Relaxed structures from a DFT study of these cases:
- (cyclopentadienyl)tris(dimethylamido)hafnium adsorbed on a full inhibitor layer of bis(dimethylamino)dimethylsilane (bound by SiMe2(NMe2)2 + H* → SiC4H12N* + C2H7N; 1.7 per nm²) on amorphous HfO2 with 6.7 OH per nm²
- the reaction O-H* + HfCp(NMe2)3 → O-Hf(C5H5)(NMe2)2* + HNMe2 (HfCp(NMe2)3 = (cyclopentadienyl)tris(dimethylamido)hafnium) at a full inhibitor layer of bis(dimethylamino)dimethylsilane (bound by SiMe2(NMe2)2 + H* → SiC4H12N* + C2H7N; 1.7 per nm²) on amorphous HfO2 with 6.7 OH per nm²
- the reaction O-[C4H12NSi]* + HfCp(NMe2)3 → O-Hf(C5H5)(NMe2)2* + [C4H12NSi]NMe2 (HfCp(NMe2)3 = (cyclopentadienyl)tris(dimethylamido)hafnium) at a full inhibitor layer of bis(dimethylamino)dimethylsilane (bound by SiMe2(NMe2)2 + H* → SiC4H12N* + C2H7N; 1.7 per nm²) on amorphous HfO2 with 6.7 OH per nm²
- (cyclopentadienyl)tris(dimethylamido)hafnium adsorbed on a full inhibitor layer of bis(dimethylamino)dimethylsilane (bound by SiMe2(NMe2)2 + H* → SiC4H12N* + C2H7N; 1.7 per nm²), less one molecule per cell, on amorphous HfO2 with 6.7 OH per nm²
- the reaction O-H* + HfCp(NMe2)3 → O-Hf(C5H5)(NMe2)2* + HNMe2 (HfCp(NMe2)3 = (cyclopentadienyl)tris(dimethylamido)hafnium) at a full inhibitor layer of bis(dimethylamino)dimethylsilane (bound by SiMe2(NMe2)2 + H* → SiC4H12N* + C2H7N; 1.7 per nm²), less one molecule per cell, on amorphous HfO2 with 6.7 OH per nm²
- the reaction O-[C4H12NSi]* + HfCp(NMe2)3 → O-Hf(C5H5)(NMe2)2* + [C4H12NSi]NMe2 (HfCp(NMe2)3 = (cyclopentadienyl)tris(dimethylamido)hafnium) at a full inhibitor layer of bis(dimethylamino)dimethylsilane (bound by SiMe2(NMe2)2 + H* → SiC4H12N* + C2H7N; 1.7 per nm²), less one molecule per cell, on amorphous HfO2 with 6.7 OH per nm²

They can include metastable forms and reference structures, such as a clean host or a free molecule. Learned potentials proposed many of the starting structures, and made any amorphous part.

A slab (C8H36Hf28N2O63Si2), relaxed in r2SCAN+rVV10 with the first 49 atoms held:
139
Lattice="11.0452 0 0 -0.3012 10.8186 0 0 0 30" pbc="T T F"
H 3.936 6.808 6
O 4.147 7.473 6.655
H 0.503 1.544 7.021
H 2.618 3.776 7.005
O 1.034 0.885 7.479
O 1.971 3.436 7.627
H 6.892 8.544 7.691
O 1.544 9.102 7.87
O 9.528 8.735 8.066
Hf 3.057 7.979 8.209
H 4.377 10.627 8.22
O 2.018 6.307 8.3
O 4.565 9.685 8.312
O 6.901 8.257 8.61
Hf -0.088 9.996 8.559
O 10.165 4.413 8.75
Hf 2.333 1.742 8.914
O 4.261 1.958 8.916
Hf 1.026 4.792 8.981
H 6.879 6.044 8.958
O 9.872 0.572 9.287
O 6.962 5.309 9.578
O 7.571 2.533 9.751
Hf 8.725 8.243 9.782
O 1.72 0.124 9.932
Hf 5.617 9.168 10.042
O 1.548 3.061 10.13
Hf 8.717 4.309 10.109
O 3.958 7.954 10.117
Hf 5.618 2.347 10.356
O 9.403 6.454 10.389
O 10.53 9.066 10.431
O 5.564 0.263 10.567
Hf 8.797 1.012 10.78
O 7.66 9.826 10.836
O 0.983 5.385 10.872
O 5.046 4.194 10.951
O 6.887 7.56 10.973
O 9.74 2.813 11.216
Hf 6.206 5.764 11.69
O 1.466 8.172 11.661
Hf 0.733 10.249 11.7
Hf -0.152 6.857 11.828
Hf 0.517 3.438 11.92
O 7.726 4.499 11.956
O 4.279 2.079 12.061
O 6.846 1.814 12.203
Hf 3.387 7.977 12.179
O 5.192 9.052 12.168
O 9.97 0.173 12.265
O 1 1.491 12.351
O 4.181 6.127 12.352
Hf 5.147 0.298 12.635
O 10.291 5.043 12.6
O 2.784 10.192 12.563
Hf 7.381 8.706 12.74
Hf 4.042 3.952 12.825
O 9.407 8.106 12.79
O 2.07 4.011 13.143
O 6.748 6.903 13.471
O 6.694 10.471 13.479
Hf 7.493 3.157 13.583
O 5.815 4.321 13.6
O 0.455 9.913 13.736
O 0.379 6.894 13.924
Hf 10.793 1.072 13.991
O -0.054 3.159 14.22
O 2.999 8.114 14.246
O 8.869 1.747 14.268
O 4.458 0.053 14.552
Hf 10.232 5.167 14.583
Hf 10.143 8.61 14.743
O 3.888 2.788 14.821
O 8.287 4.716 14.817
O 7.945 8.783 14.836
Hf 2.247 10.091 14.773
O 6.56 1.903 15.032
H 5.771 4.913 14.953
Hf 7.904 0.157 15.132
O 1.575 1.226 15.084
Hf 1.878 3.346 15.114
O 3.22 5.22 15.128
Hf 7.425 6.709 15.371
Hf 1.912 6.812 15.379
O 9.627 10.538 15.403
O 9.465 6.855 15.627
O 0.761 5.058 15.802
Hf 4.877 1.458 15.948
O 5.855 5.364 15.87
O 0.996 8.643 15.875
O 6.526 0.001 16.692
O 3.401 0.034 16.828
Hf 4.17 4.817 16.908
O 6.696 7.672 16.981
H 6.096 9.905 16.995
O 2.527 3.49 17.127
H 0.553 0.561 17.219
O 2.947 6.581 17.211
O 5.104 2.945 17.427
H 8.32 3.542 17.358
H 6.09 7.198 17.564
H 2.41 2.684 17.723
H 7.837 5.203 17.697
H 0.03 2.102 17.911
H 5.905 3.144 18.007
H 2.939 7.083 18.028
C 0.515 1.143 18.139
C 8.142 4.265 18.162
H 1.281 8.806 18.186
Si 2.985 0.033 18.415
O 5.023 5.535 18.606
N 1.863 1.374 18.668
H 9.088 4.447 18.69
H 10.929 0.61 18.864
C 1.893 9.257 18.968
N 7.095 3.796 19.071
H 7.87 1.847 19.204
H 4.901 1.343 19.319
H 2.668 8.55 19.286
H 4.959 10.438 19.256
C 4.48 0.351 19.482
H 7.565 7.001 19.474
Si 6.057 5.054 19.762
H 1.263 9.435 19.844
C 7.574 2.67 19.865
H 1.232 2.949 19.898
C 1.794 2.012 19.979
H 2.792 2.252 20.342
C 7.081 6.507 20.319
H 4.232 0.249 20.542
H 6.791 2.3 20.525
H 8.449 2.936 20.476
H 1.29 1.383 20.727
H 6.45 7.252 20.814
H 4.656 3.354 20.908
H 7.856 6.204 21.028
C 5.146 4.287 21.195
H 4.369 4.974 21.539
H 5.803 4.076 22.041

A slab (C19H59Hf29N5O63Si2), relaxed in r2SCAN+rVV10 with the first 49 atoms held:
177
Lattice="11.0452 0 0 -0.3012 10.8186 0 0 0 32.5" pbc="T T F"
H 3.936 6.808 6
O 4.147 7.473 6.655
H 0.503 1.544 7.021
H 2.618 3.776 7.005
O 1.034 0.885 7.479
O 1.971 3.436 7.627
H 6.892 8.544 7.691
O 1.544 9.102 7.869
O 9.528 8.735 8.066
Hf 3.057 7.979 8.209
H 4.377 10.627 8.22
O 2.018 6.307 8.3
O 4.565 9.685 8.312
O 6.901 8.257 8.61
Hf -0.088 9.996 8.559
O 10.165 4.413 8.75
Hf 2.333 1.742 8.914
O 4.261 1.958 8.916
Hf 1.026 4.792 8.981
H 6.879 6.044 8.958
O 9.872 0.572 9.287
O 6.962 5.309 9.578
O 7.571 2.533 9.751
Hf 8.725 8.243 9.782
O 1.72 0.124 9.932
Hf 5.617 9.168 10.042
O 1.548 3.061 10.13
Hf 8.717 4.309 10.109
O 3.958 7.954 10.117
Hf 5.618 2.347 10.356
O 9.403 6.454 10.389
O 10.53 9.066 10.431
O 5.564 0.263 10.567
Hf 8.797 1.012 10.78
O 7.66 9.826 10.836
O 0.983 5.385 10.872
O 5.046 4.194 10.951
O 6.887 7.56 10.973
O 9.74 2.813 11.216
Hf 6.206 5.764 11.69
O 1.466 8.172 11.661
Hf 0.733 10.249 11.7
Hf -0.152 6.857 11.828
Hf 0.517 3.438 11.92
O 7.726 4.499 11.956
O 4.279 2.079 12.061
O 6.846 1.814 12.203
Hf 3.387 7.977 12.179
O 5.192 9.052 12.168
O 9.97 0.178 12.263
O 1 1.498 12.357
O 4.194 6.132 12.362
Hf 5.158 0.302 12.634
O 10.288 5.045 12.611
O 2.773 10.187 12.555
Hf 7.387 8.706 12.738
Hf 4.055 3.943 12.839
O 9.408 8.103 12.785
O 2.076 4.048 13.14
O 6.761 6.896 13.486
O 6.708 10.47 13.464
Hf 7.476 3.17 13.584
O 5.81 4.335 13.652
O 0.442 9.906 13.733
O 0.369 6.889 13.937
Hf 10.785 1.075 13.995
O -0.049 3.166 14.224
O 2.992 8.096 14.231
O 8.862 1.761 14.271
O 4.453 0.004 14.534
Hf 10.223 5.166 14.599
O 3.865 2.734 14.737
Hf 10.14 8.604 14.744
O 8.276 4.712 14.847
O 7.958 8.789 14.826
Hf 2.23 10.079 14.768
O 6.515 1.878 14.973
Hf 7.899 0.161 15.124
O 1.562 1.214 15.082
Hf 1.888 3.345 15.098
H 5.766 4.884 15.19
O 3.218 5.173 15.225
Hf 7.395 6.728 15.384
Hf 1.936 6.801 15.37
O 9.628 10.539 15.406
O 9.431 6.86 15.645
O 0.754 5.059 15.83
Hf 4.838 1.436 15.896
O 0.994 8.623 15.874
O 5.861 5.372 16.069
O 6.168 10.766 16.619
H 7.878 2.563 16.725
O 3.365 0.019 16.782
O 6.496 7.861 16.824
H 6.051 9.814 16.823
O 2.589 3.395 17.076
Hf 4.103 4.792 17.074
O 3.137 6.771 17.131
H 0.56 0.83 17.34
H 9.049 1.341 17.316
H 5.73 7.468 17.251
O 5.183 2.913 17.408
C 8.576 2.309 17.527
H 9.385 3.046 17.468
H 2.48 2.597 17.747
H 6.023 2.86 17.903
H 0.284 2.439 18.019
H 8.822 5.099 18.039
H 2.912 7.184 17.969
H 0.889 9.23 18.118
C 0.649 1.432 18.246
Si 2.993 0.049 18.375
H 1.284 5.327 18.422
H 7.125 5.233 18.495
H 0.551 6.942 18.507
N 2.044 1.51 18.679
H 7.498 0.207 18.786
N 7.923 2.271 18.843
C 8.138 5.124 18.893
C 1.604 9.467 18.909
H 0.005 1.005 19.025
O 4.057 5.085 19.045
H 5.042 10.436 19.015
C 0.782 6.033 19.084
H 4.92 1.302 19.199
H 4.445 8.449 19.151
H 2.119 8.547 19.186
C 4.554 0.286 19.349
H 10.862 5.601 19.365
C 7.953 0.939 19.453
H 8.38 6.02 19.469
H 8.977 0.604 19.679
H 6.461 6.837 19.75
H 1.048 9.786 19.796
H 1.796 3.215 19.868
H 10.744 3.492 19.886
Si 8.283 3.584 19.94
C 2.162 2.189 19.966
H 5.515 3.331 20.015
C 4.662 8.063 20.134
H 3.202 2.244 20.283
N 1.575 6.305 20.271
H 4.418 0.129 20.42
H 7.388 0.946 20.387
C 5.74 7.216 20.453
H 1.573 1.694 20.748
C 9.99 3.448 20.669
Hf 3.533 5.939 20.723
H 0.406 7.951 20.941
C 5.805 3.17 21.053
H 10.123 2.51 21.214
H 5.588 2.122 21.315
N 7.198 3.494 21.266
C 0.775 6.974 21.283
C 3.928 8.314 21.324
H 10.197 4.268 21.36
H 3.044 8.927 21.41
H -0.107 6.371 21.546
H 5.153 3.792 21.673
H 1.296 4.176 21.753
C 5.664 6.908 21.826
H 1.348 7.126 22.202
H 6.345 6.259 22.357
C 4.548 7.597 22.369
N 3.171 4.827 22.455
C 7.586 3.301 22.647
C 1.946 4.064 22.617
H 2.147 2.99 22.759
H 8.619 3.596 22.817
H 7.473 2.252 22.961
H 6.952 3.902 23.31
H 4.212 7.557 23.393
H 1.388 4.398 23.507
H 4.882 5.229 23.63
C 3.948 4.672 23.666
H 4.204 3.616 23.853
H 3.383 5.017 24.548

A slab (C13H41Hf29N3O63Si), relaxed in r2SCAN+rVV10 with the first 49 atoms held:
150
Lattice="11.0452 0 0 -0.3012 10.8186 0 0 0 32.5" pbc="T T F"
H 3.936 6.808 6
O 4.147 7.473 6.655
H 0.503 1.544 7.021
H 2.618 3.776 7.005
O 1.034 0.885 7.479
O 1.971 3.436 7.627
H 6.892 8.544 7.691
O 1.544 9.102 7.869
O 9.528 8.735 8.066
Hf 3.057 7.979 8.209
H 4.377 10.627 8.22
O 2.018 6.307 8.3
O 4.565 9.685 8.312
O 6.901 8.257 8.61
Hf -0.088 9.996 8.559
O 10.165 4.413 8.75
Hf 2.333 1.742 8.914
O 4.261 1.958 8.916
Hf 1.026 4.792 8.981
H 6.879 6.044 8.958
O 9.872 0.572 9.287
O 6.962 5.309 9.578
O 7.571 2.533 9.751
Hf 8.725 8.243 9.782
O 1.72 0.124 9.932
Hf 5.617 9.168 10.042
O 1.548 3.061 10.13
Hf 8.717 4.309 10.109
O 3.958 7.954 10.117
Hf 5.618 2.347 10.356
O 9.403 6.454 10.389
O 10.53 9.066 10.431
O 5.564 0.263 10.567
Hf 8.797 1.012 10.78
O 7.66 9.826 10.836
O 0.983 5.385 10.872
O 5.046 4.194 10.951
O 6.887 7.56 10.973
O 9.74 2.813 11.216
Hf 6.206 5.764 11.69
O 1.466 8.172 11.661
Hf 0.733 10.249 11.7
Hf -0.152 6.857 11.828
Hf 0.517 3.438 11.92
O 7.726 4.499 11.956
O 4.279 2.079 12.061
O 6.846 1.814 12.203
Hf 3.387 7.977 12.179
O 5.192 9.052 12.168
O 9.973 0.175 12.262
O 1.004 1.494 12.354
O 4.182 6.131 12.352
Hf 5.146 0.298 12.634
O 10.289 5.043 12.602
O 2.784 10.193 12.566
Hf 7.381 8.705 12.741
Hf 4.04 3.95 12.823
O 9.408 8.111 12.787
O 2.067 4.031 13.148
O 6.752 6.902 13.471
O 6.692 10.471 13.482
Hf 7.488 3.159 13.585
O 5.814 4.325 13.602
O 0.452 9.914 13.734
O 0.375 6.891 13.924
Hf 10.791 1.074 13.993
O -0.048 3.157 14.219
O 3 8.115 14.246
O 8.864 1.747 14.268
O 4.457 0.05 14.553
Hf 10.235 5.158 14.587
Hf 10.139 8.611 14.742
O 3.876 2.772 14.755
O 8.293 4.705 14.834
O 7.945 8.783 14.835
Hf 2.24 10.089 14.771
O 6.548 1.911 15.038
H 5.775 4.905 14.969
Hf 7.896 0.159 15.134
O 1.575 1.226 15.086
Hf 1.893 3.35 15.114
O 3.234 5.229 15.153
Hf 7.434 6.708 15.372
Hf 1.906 6.811 15.37
O 9.622 10.54 15.4
O 9.472 6.855 15.627
O 0.769 5.042 15.805
Hf 4.841 1.474 15.924
O 5.871 5.362 15.88
O 0.995 8.65 15.871
O 6.504 0.007 16.683
O 3.401 0.066 16.833
Hf 4.187 4.895 16.946
O 6.689 7.67 16.966
H 6.051 9.907 16.963
O 2.63 3.444 17.118
H 0.55 0.55 17.208
O 2.853 6.593 17.224
O 5.187 3.009 17.405
H 6.114 3.148 17.63
H 6.123 7.146 17.554
H 2.413 2.684 17.75
H -0.03 2.053 17.938
H 2.871 7.138 18.014
C 0.49 1.107 18.142
H 1.359 8.799 18.193
Si 2.991 0.067 18.422
O 5 5.748 18.548
N 1.83 1.375 18.677
H 10.925 0.534 18.853
C 1.953 9.267 18.981
H 6.444 8.624 19.195
H 5.021 10.68 19.229
H 2.745 8.584 19.315
H 4.755 1.526 19.384
C 4.46 0.48 19.488
H 7.164 3.947 19.725
H 8.156 6.645 19.656
H 1.306 9.432 19.847
H 2.773 4.787 19.886
C 1.737 1.96 20.014
H 1.079 2.834 19.98
H 1.57 6.076 20.058
C 6.545 8.101 20.135
H 6.584 2.365 20.265
H 2.716 2.288 20.363
C 7.455 7.043 20.377
H 4.225 0.299 20.541
Hf 5.207 5.963 20.471
C 6.758 3.402 20.585
C 2.329 5.488 20.6
H 1.316 1.258 20.75
N 5.55 4.033 21.074
N 3.345 6.333 21.213
C 5.802 8.313 21.315
H 7.55 3.373 21.353
H 1.805 4.885 21.357
H 5.02 9.046 21.442
C 7.283 6.612 21.716
H 2.005 7.881 21.74
H 4.787 2.298 22.006
C 5.019 3.35 22.231
H 7.829 5.818 22.204
C 2.743 7.203 22.197
C 6.256 7.393 22.293
H 4.102 3.834 22.572
H 3.496 7.809 22.699
H 2.211 6.623 22.965
H 5.733 3.343 23.073
H 5.877 7.294 23.3

A slab (C15H48Hf29N4O63Si), relaxed in r2SCAN+rVV10 with the first 49 atoms held:
160
Lattice="11.0452 0 0 -0.3012 10.8186 0 0 0 32.5" pbc="T T F"
H 3.936 6.808 6
O 4.147 7.473 6.655
H 0.503 1.544 7.021
H 2.618 3.776 7.005
O 1.034 0.885 7.479
O 1.971 3.436 7.627
H 6.892 8.544 7.691
O 1.544 9.102 7.869
O 9.528 8.735 8.066
Hf 3.057 7.979 8.209
H 4.377 10.627 8.22
O 2.018 6.307 8.3
O 4.565 9.685 8.312
O 6.901 8.257 8.61
Hf -0.088 9.996 8.559
O 10.165 4.413 8.75
Hf 2.333 1.742 8.914
O 4.261 1.958 8.916
Hf 1.026 4.792 8.981
H 6.879 6.044 8.958
O 9.872 0.572 9.287
O 6.962 5.309 9.578
O 7.571 2.533 9.751
Hf 8.725 8.243 9.782
O 1.72 0.124 9.932
Hf 5.617 9.168 10.042
O 1.548 3.061 10.13
Hf 8.717 4.309 10.109
O 3.958 7.954 10.117
Hf 5.618 2.347 10.356
O 9.403 6.454 10.389
O 10.53 9.066 10.431
O 5.564 0.263 10.567
Hf 8.797 1.012 10.78
O 7.66 9.826 10.836
O 0.983 5.385 10.872
O 5.046 4.194 10.951
O 6.887 7.56 10.973
O 9.74 2.813 11.216
Hf 6.206 5.764 11.69
O 1.466 8.172 11.661
Hf 0.733 10.249 11.7
Hf -0.152 6.857 11.828
Hf 0.517 3.438 11.92
O 7.726 4.499 11.956
O 4.279 2.079 12.061
O 6.846 1.814 12.203
Hf 3.387 7.977 12.179
O 5.192 9.052 12.168
O 9.958 0.164 12.264
O 0.985 1.479 12.344
O 4.174 6.112 12.333
O 2.8 10.17 12.538
Hf 5.142 0.298 12.633
O 10.296 5.038 12.594
Hf 7.377 8.7 12.742
Hf 4.026 3.998 12.774
O 9.406 8.093 12.786
O 2.085 3.885 13.163
O 6.736 6.888 13.464
O 6.679 10.457 13.496
Hf 7.476 3.124 13.613
O 5.775 4.251 13.611
O 0.458 9.908 13.73
O 0.393 6.87 13.916
Hf 10.793 1.064 13.992
O -0.071 3.154 14.225
O 3.021 8.117 14.246
O 8.863 1.727 14.262
O 4.401 0.211 14.51
Hf 10.227 5.148 14.579
Hf 10.162 8.592 14.734
O 8.281 4.702 14.811
O 7.942 8.761 14.834
Hf 2.257 10.092 14.775
H 5.78 4.907 14.905
O 3.205 5.209 15.026
Hf 7.911 0.136 15.14
O 1.563 1.224 15.093
O 6.571 1.867 15.105
Hf 1.865 3.326 15.162
O 3.887 2.862 15.266
Hf 7.433 6.704 15.371
Hf 1.934 6.804 15.373
O 9.629 10.512 15.387
O 9.47 6.839 15.615
O 0.746 5.045 15.821
O 5.865 5.353 15.825
O 0.99 8.624 15.862
Hf 4.927 1.34 16.106
O 3.175 10.633 16.697
O 6.26 10.709 16.718
Hf 4.199 4.67 16.804
O 6.705 7.632 16.999
H 6.166 9.784 17.012
O 2.958 6.467 17.174
O 2.359 3.595 17.257
H 7.521 4.534 17.519
H 10.643 10.371 17.459
O 5.063 2.838 17.554
H 1.675 4.169 17.624
H 6.101 7.119 17.555
H 2.874 10.366 17.585
H 8.284 2.986 17.861
H 0.162 6.498 17.908
H 3.009 6.967 17.994
H 10.438 8.08 17.973
H 1.62 1.422 18.253
H 5.743 2.991 18.289
C 7.937 3.92 18.319
O 5.031 5.451 18.497
C 10.716 10.762 18.462
C 10.786 7.253 18.587
H 4.667 8.81 18.71
H 8.81 4.429 18.751
H 5.014 0.432 18.912
C 0.889 0.933 18.883
H 9.912 6.789 19.073
N 6.903 3.636 19.317
H 3.574 1.291 19.488
H 7.512 6.876 19.51
H 1.744 5.835 19.647
N 0.715 7.691 19.569
C 4.08 8.875 19.64
H 9.14 9.649 19.584
N 3.16 10.005 19.625
C 9.927 10.392 19.58
C 4.212 0.425 19.667
Si 5.899 5.017 19.793
H 3.549 7.927 19.769
H 7.732 1.782 19.859
Hf 1.2 9.607 20.142
C 0.676 1.174 20.26
C 7.402 2.714 20.332
C 1.202 6.535 20.305
C 6.978 6.431 20.354
H 4.795 8.956 20.471
H 4.715 0.562 20.638
C 10.664 0.334 20.693
H 0.37 5.968 20.751
H 6.38 7.221 20.816
H 1.232 1.863 20.881
H 8.263 3.123 20.88
H 4.243 3.523 20.866
H 6.617 2.472 21.049
H 7.716 6.101 21.09
H 1.874 6.835 21.111
C 4.774 4.433 21.16
H 4.022 5.203 21.35
H 10.271 0.278 21.698
H 5.293 4.24 22.101
N 1.517 9.251 22.124
H 10.666 8.351 22.264
H 3.42 10.093 22.351
C 0.437 8.691 22.91
C 2.609 9.691 22.96
H 0.776 7.821 23.492
H 3.014 8.86 23.558
H 0.021 9.419 23.624
H 2.298 10.473 23.671

A slab (C15H48Hf29N4O63Si), relaxed in r2SCAN+rVV10 with the first 49 atoms held:
160
Lattice="11.0452 0 0 -0.3012 10.8186 0 0 0 32.5" pbc="T T F"
H 3.936 6.808 6
O 4.147 7.473 6.655
H 0.503 1.544 7.021
H 2.618 3.776 7.005
O 1.034 0.885 7.479
O 1.971 3.436 7.627
H 6.892 8.544 7.691
O 1.544 9.102 7.869
O 9.528 8.735 8.066
Hf 3.057 7.979 8.209
H 4.377 10.627 8.22
O 2.018 6.307 8.3
O 4.565 9.685 8.312
O 6.901 8.257 8.61
Hf -0.088 9.996 8.559
O 10.165 4.413 8.75
Hf 2.333 1.742 8.914
O 4.261 1.958 8.916
Hf 1.026 4.792 8.981
H 6.879 6.044 8.958
O 9.872 0.572 9.287
O 6.962 5.309 9.578
O 7.571 2.533 9.751
Hf 8.725 8.243 9.782
O 1.72 0.124 9.932
Hf 5.617 9.168 10.042
O 1.548 3.061 10.13
Hf 8.717 4.309 10.109
O 3.958 7.954 10.117
Hf 5.618 2.347 10.356
O 9.403 6.454 10.389
O 10.53 9.066 10.431
O 5.564 0.263 10.567
Hf 8.797 1.012 10.78
O 7.66 9.826 10.836
O 0.983 5.385 10.872
O 5.046 4.194 10.951
O 6.887 7.56 10.973
O 9.74 2.813 11.216
Hf 6.206 5.764 11.69
O 1.466 8.172 11.661
Hf 0.733 10.249 11.7
Hf -0.152 6.857 11.828
Hf 0.517 3.438 11.92
O 7.726 4.499 11.956
O 4.279 2.079 12.061
O 6.846 1.814 12.203
Hf 3.387 7.977 12.179
O 5.192 9.052 12.168
O 9.959 0.165 12.263
O 0.986 1.48 12.344
O 4.174 6.112 12.335
O 2.8 10.17 12.538
Hf 5.142 0.298 12.633
O 10.296 5.038 12.595
Hf 7.377 8.701 12.741
Hf 4.027 3.997 12.774
O 9.406 8.093 12.785
O 2.085 3.888 13.163
O 6.736 6.888 13.464
O 6.678 10.457 13.496
Hf 7.476 3.124 13.612
O 5.776 4.252 13.612
O 0.458 9.908 13.731
O 0.392 6.871 13.917
Hf 10.793 1.064 13.992
O -0.071 3.154 14.225
O 3.02 8.117 14.246
O 8.863 1.727 14.262
O 4.4 0.213 14.509
Hf 10.227 5.148 14.579
Hf 10.161 8.591 14.732
O 8.281 4.703 14.81
O 7.942 8.761 14.833
Hf 2.258 10.093 14.775
H 5.782 4.906 14.908
O 3.205 5.211 15.029
Hf 7.91 0.136 15.139
O 1.563 1.224 15.093
O 6.571 1.868 15.105
Hf 1.865 3.327 15.161
O 3.886 2.862 15.262
Hf 7.431 6.705 15.37
Hf 1.933 6.805 15.373
O 9.628 10.512 15.385
O 9.469 6.839 15.617
O 0.746 5.045 15.821
O 5.865 5.354 15.828
O 0.988 8.624 15.864
Hf 4.926 1.342 16.105
O 3.178 10.631 16.697
O 6.259 10.711 16.718
Hf 4.199 4.673 16.806
O 6.7 7.638 16.994
H 6.163 9.785 17.008
O 2.956 6.471 17.176
O 2.36 3.593 17.258
H 10.643 10.302 17.448
H 7.545 4.554 17.527
H 6.094 7.127 17.549
O 5.063 2.841 17.552
H 1.675 4.165 17.625
H 2.881 10.363 17.586
H 8.259 2.976 17.832
H 0.202 6.449 17.926
H 2.987 6.967 17.998
H 10.453 8.019 17.982
H 1.59 1.386 18.225
H 5.743 2.998 18.285
C 7.943 3.91 18.312
C 10.705 10.707 18.447
O 5.028 5.451 18.501
C 10.819 7.203 18.602
H 4.7 8.844 18.745
H 8.832 4.383 18.753
H 5 0.459 18.922
C 0.864 0.896 18.858
H 9.956 6.731 19.097
N 6.906 3.637 19.309
H 7.549 6.86 19.449
H 3.541 1.301 19.476
N 0.748 7.666 19.572
H 9.142 9.585 19.576
N 3.156 10.014 19.627
C 9.917 10.339 19.567
C 4.19 0.446 19.668
H 1.802 5.824 19.67
C 4.093 8.899 19.662
H 7.727 1.777 19.844
Si 5.917 5.028 19.787
H 3.575 7.942 19.779
Hf 1.2 9.593 20.138
C 0.642 1.149 20.233
C 7.392 2.705 20.321
C 7.013 6.445 20.307
C 1.254 6.526 20.321
H 4.79 8.991 20.508
H 4.68 0.596 20.644
C 10.641 0.3 20.673
H 6.426 7.254 20.748
H 1.186 1.853 20.848
H 0.432 5.954 20.781
H 8.247 3.108 20.884
H 4.267 3.565 20.915
H 6.598 2.459 21.025
H 7.751 6.127 21.05
H 1.926 6.845 21.12
C 4.819 4.469 21.185
H 4.085 5.252 21.393
H 10.247 0.248 21.677
H 5.365 4.275 22.111
N 1.507 9.254 22.125
H 10.67 8.326 22.263
H 3.394 10.131 22.355
C 0.43 8.687 22.91
C 2.583 9.725 22.963
H 0.779 7.83 23.506
H 2.997 8.91 23.578
H -0.004 9.417 23.612
H 2.254 10.513 23.659
